Relaxed structures: I4/mcm KN3(112) on P63/mmc MoSe2(0001)

2 cells of KN3(112) on 10 of MoSe2(0001), with [11-1] along [1-100]; the film is strained by +4.2% and −3.4% in the plane and +0.7% along its normal. The learned potential PET-MAD placed the film on the substrate, for up to three pairs of terminations. DFT then relaxed up to 6 Å on each side of the interface, with the rest of the substrate held and the rest of the film rigid, and the same atoms of each slab alone.

The interface (28 K, 40 Mo, 84 N and 80 Se atoms), relaxed in r2SCAN+rVV10:
232
Lattice="0 5.733 0 -16.5498 0 0 0 0 56" pbc="T T F"
Se -14.89 0.955 6.519
Se -11.58 0.955 6.519
Se -8.27 0.955 6.519
Se -4.96 0.955 6.519
Se -1.65 0.955 6.519
Se -16.545 3.822 6.519
Se -13.235 3.822 6.519
Se -9.925 3.822 6.519
Se -6.615 3.822 6.519
Se -3.305 3.822 6.519
Mo -16.547 1.91 8.174
Mo -13.237 1.91 8.174
Mo -9.927 1.91 8.174
Mo -6.617 1.91 8.174
Mo -3.307 1.91 8.174
Mo -14.892 4.777 8.174
Mo -11.582 4.777 8.174
Mo -8.272 4.777 8.174
Mo -4.962 4.777 8.174
Mo -1.652 4.777 8.174
Se -14.892 0.954 9.823
Se -11.582 0.954 9.823
Se -8.273 0.954 9.823
Se -4.963 0.954 9.823
Se -1.653 0.954 9.823
Se -16.547 3.821 9.823
Se -13.237 3.821 9.823
Se -9.928 3.821 9.823
Se -6.617 3.821 9.823
Se -3.308 3.821 9.823
Se -13.24 1.911 13.108
Se -9.93 1.911 13.108
Se -6.62 1.911 13.108
Se -3.31 1.911 13.108
Se 0 1.911 13.108
Se -14.895 4.777 13.108
Se -11.585 4.777 13.108
Se -8.275 4.777 13.108
Se -4.965 4.777 13.108
Se -1.655 4.777 13.108
Mo -14.895 0.956 14.767
Mo -11.585 0.956 14.767
Mo -8.275 0.956 14.767
Mo -4.965 0.956 14.767
Mo -1.655 0.956 14.767
Mo -13.24 3.822 14.767
Mo -9.93 3.822 14.767
Mo -6.62 3.822 14.767
Mo -3.31 3.822 14.767
Mo 0 3.822 14.767
Se -13.24 1.911 16.426
Se -9.93 1.911 16.426
Se -6.62 1.911 16.426
Se -3.31 1.911 16.426
Se 0 1.911 16.426
Se -14.895 4.777 16.426
Se -11.585 4.777 16.426
Se -8.275 4.777 16.426
Se -4.965 4.777 16.426
Se -1.655 4.777 16.426
Se -14.895 0.956 19.671
Se -11.585 0.956 19.671
Se -8.275 0.956 19.671
Se -4.965 0.956 19.671
Se -1.655 0.956 19.671
Se -13.24 3.822 19.671
Se -9.93 3.822 19.671
Se -6.62 3.822 19.671
Se -3.31 3.822 19.671
Se 0 3.822 19.671
Mo -13.24 1.911 21.33
Mo -9.93 1.911 21.33
Mo -6.62 1.911 21.33
Mo -3.31 1.911 21.33
Mo 0 1.911 21.33
Mo -14.895 4.777 21.33
Mo -11.585 4.777 21.33
Mo -8.275 4.777 21.33
Mo -4.965 4.777 21.33
Mo -1.655 4.777 21.33
Se -14.895 0.956 22.989
Se -11.585 0.956 22.989
Se -8.275 0.956 22.989
Se -4.965 0.956 22.989
Se -1.655 0.956 22.989
Se -13.24 3.822 22.989
Se -9.93 3.822 22.989
Se -6.62 3.822 22.989
Se -3.31 3.822 22.989
Se 0 3.822 22.989
Se -6.63 1.917 26.237
Se -3.317 1.911 26.248
Se -8.291 4.779 26.243
Se -4.973 4.778 26.243
Se -13.255 1.913 26.27
Se -9.951 1.92 26.251
Se -0.006 1.913 26.265
Se -14.906 4.776 26.273
Se -11.602 4.778 26.268
Se -1.661 4.776 26.257
Mo -14.908 0.956 27.927
Mo -11.593 0.961 27.919
Mo -8.287 0.964 27.89
Mo -4.979 0.957 27.896
Mo -1.668 0.956 27.91
Mo -13.253 3.819 27.931
Mo -9.938 3.825 27.916
Mo -6.63 3.826 27.898
Mo -3.324 3.822 27.906
Mo -0.015 3.821 27.926
Se -8.275 4.793 29.545
Se -13.247 1.903 29.586
Se -9.927 1.914 29.573
Se -6.636 1.915 29.553
Se -3.332 1.909 29.561
Se -0.02 1.91 29.587
Se -14.911 4.772 29.579
Se -11.59 4.779 29.573
Se -4.979 4.783 29.562
Se -1.681 4.777 29.56
N -0.418 4.19 32.45
N -8.773 4.063 32.542
N -11.7 2.936 32.703
K -10.807 0.089 32.795
K -6.696 0.091 32.776
K -14.962 0.246 32.813
K -2.492 0.207 32.775
N -5.781 3.027 32.782
N -12.87 3.057 32.774
N -4.606 3.113 32.786
N -14.041 3.174 32.834
N -3.431 3.2 32.784
N -0.446 3.133 32.943
N -8.758 2.979 32.974
N -8.743 1.887 33.424
N -0.472 2.065 33.449
N -12.885 0.543 34.708
N -4.603 0.531 34.669
K -10.848 2.434 35.404
K -6.687 2.487 35.438
K -2.583 2.468 35.414
N -12.858 5.342 35.424
N -4.58 5.34 35.399
K -14.964 2.539 35.461
N -9.91 5.326 35.492
N -8.736 5.347 35.501
N -15.832 5.423 35.518
N -7.558 5.366 35.508
N -1.634 5.368 35.481
N -0.46 5.397 35.5
N -12.834 4.412 36.139
N -4.563 4.421 36.128
N -8.907 2.761 37.35
N -0.632 2.761 37.35
N -11.72 1.514 38.107
N -3.445 1.514 38.107
K -14.936 4.82 38.114
K -6.661 4.82 38.114
N -12.821 1.922 38.151
N -8.689 1.927 38.152
N -4.546 1.922 38.151
N -0.414 1.927 38.152
N -13.925 2.326 38.191
N -5.65 2.326 38.191
K -10.71 4.765 38.193
K -2.435 4.765 38.193
N -8.469 1.094 38.954
N -0.195 1.094 38.954
N -13.044 5.019 40.056
N -4.769 5.019 40.056
K -10.799 1.345 40.82
K -2.524 1.345 40.82
N -15.857 3.772 40.813
N -7.582 3.772 40.813
K -14.847 1.29 40.899
K -6.572 1.29 40.899
N -12.826 4.185 40.858
N -8.683 4.18 40.858
N -4.551 4.185 40.858
N -0.408 4.18 40.858
N -9.787 4.584 40.897
N -1.512 4.584 40.897
N -12.607 3.353 41.661
N -4.332 3.353 41.661
N -8.907 1.544 42.762
N -0.632 1.544 42.762
N -11.72 0.297 43.52
N -3.445 0.297 43.52
K -14.936 3.604 43.526
K -6.661 3.604 43.526
N -12.821 0.706 43.564
N -8.689 0.711 43.564
N -4.546 0.706 43.564
N -0.414 0.711 43.564
N -13.925 1.109 43.603
N -5.65 1.109 43.603
K -10.71 3.549 43.605
K -2.435 3.549 43.605
N -8.469 5.611 44.367
N -0.195 5.611 44.367
N -12.817 3.969 45.622
N -4.542 3.969 45.622
N -9.816 3.002 46.241
N -1.541 3.002 46.241
K -10.69 0.147 46.278
K -2.415 0.147 46.278
K -14.807 0.222 46.33
K -6.532 0.222 46.33
N -8.64 3.037 46.27
N -0.365 3.037 46.27
N -15.743 3.074 46.288
N -7.468 3.074 46.288
N -12.801 3.062 46.364
N -4.526 3.062 46.364
N -12.782 2.15 47.108
N -4.508 2.15 47.108
N -8.634 0.634 48.337
N -0.359 0.634 48.337
K -10.641 2.507 48.934
K -2.366 2.507 48.934
N -11.595 5.327 48.904
N -8.638 5.323 48.89
N -3.32 5.327 48.904
N -0.363 5.323 48.89
K -14.91 2.526 48.971
K -6.635 2.526 48.971
N -13.945 5.374 49.01
N -12.77 5.35 48.955
N -5.67 5.374 49.01
N -4.495 5.35 48.955
N -8.645 4.291 49.43
N -0.37 4.291 49.43

The strained slab of I4/mcm KN3(112) alone (28 K and 84 N atoms), relaxed in r2SCAN+rVV10:
112
Lattice="0 5.733 0 -16.5498 0 0 0 0 30.24" pbc="T T F"
N -8.75 4.13 6.562
N -0.475 4.131 6.565
K -15.012 0.172 7.05
K -10.776 0.152 7.02
K -6.737 0.171 7.049
K -2.502 0.153 7.019
N -12.898 3.082 7.047
N -11.721 3.072 7.013
N -4.623 3.081 7.046
N -3.446 3.07 7.012
N -14.076 3.091 7.077
N -8.757 3.098 7.106
N -5.801 3.09 7.076
N -0.482 3.099 7.108
N -8.763 2.055 7.664
N -0.488 2.054 7.663
N -12.891 0.523 8.9
N -4.616 0.523 8.9
N -12.868 5.342 9.644
N -4.594 5.342 9.643
K -14.981 2.527 9.703
K -10.865 2.46 9.66
K -6.706 2.526 9.702
K -2.59 2.46 9.659
N -9.923 5.352 9.714
N -8.749 5.38 9.732
N -1.649 5.352 9.713
N -0.475 5.38 9.733
N -15.847 5.407 9.753
N -7.571 5.406 9.752
N -12.851 4.434 10.385
N -4.576 4.434 10.385
N -8.924 2.799 11.616
N -0.649 2.799 11.616
N -11.737 1.552 12.374
N -3.462 1.552 12.374
N -12.838 1.96 12.418
N -8.707 1.965 12.419
N -4.563 1.96 12.418
N -0.432 1.965 12.419
K -14.954 4.858 12.38
K -6.679 4.858 12.38
N -13.942 2.364 12.458
N -5.668 2.364 12.458
K -10.727 4.803 12.459
K -2.452 4.803 12.459
N -8.487 1.133 13.221
N -0.212 1.133 13.221
N -13.062 5.057 14.323
N -4.787 5.057 14.323
K -10.816 1.384 15.086
K -2.542 1.384 15.086
N -15.875 3.81 15.08
N -7.6 3.81 15.08
N -12.844 4.224 15.125
N -8.701 4.219 15.124
N -4.569 4.224 15.125
N -0.426 4.219 15.124
K -14.865 1.329 15.166
K -6.59 1.329 15.166
N -9.805 4.622 15.164
N -1.53 4.622 15.164
N -12.624 3.391 15.927
N -4.35 3.391 15.927
N -8.924 1.583 17.029
N -0.649 1.583 17.029
N -11.737 0.336 17.786
N -3.462 0.336 17.786
N -12.838 0.744 17.83
N -8.707 0.749 17.831
N -4.563 0.744 17.83
N -0.432 0.749 17.831
K -14.954 3.642 17.793
K -6.679 3.642 17.793
N -13.942 1.148 17.87
N -5.668 1.148 17.87
K -10.727 3.587 17.872
K -2.452 3.587 17.872
N -8.487 5.649 18.634
N -0.212 5.649 18.634
N -12.835 4.008 19.889
N -4.56 4.008 19.889
K -10.707 0.185 20.544
K -2.432 0.185 20.544
N -9.834 3.041 20.507
N -1.559 3.041 20.507
N -8.658 3.075 20.537
N -0.383 3.075 20.537
K -14.824 0.261 20.596
K -6.55 0.261 20.596
N -15.761 3.112 20.555
N -12.819 3.101 20.63
N -7.486 3.112 20.555
N -4.544 3.101 20.63
N -12.8 2.188 21.375
N -4.525 2.188 21.375
N -8.652 0.672 22.603
N -0.377 0.672 22.603
K -10.659 2.545 23.2
K -2.384 2.545 23.2
K -14.927 2.565 23.238
K -6.653 2.565 23.238
N -12.788 5.388 23.221
N -11.613 5.365 23.171
N -8.656 5.361 23.156
N -4.513 5.388 23.221
N -3.338 5.365 23.171
N -0.381 5.361 23.156
N -13.963 5.412 23.277
N -5.688 5.412 23.277
N -8.662 4.329 23.697
N -0.387 4.329 23.697
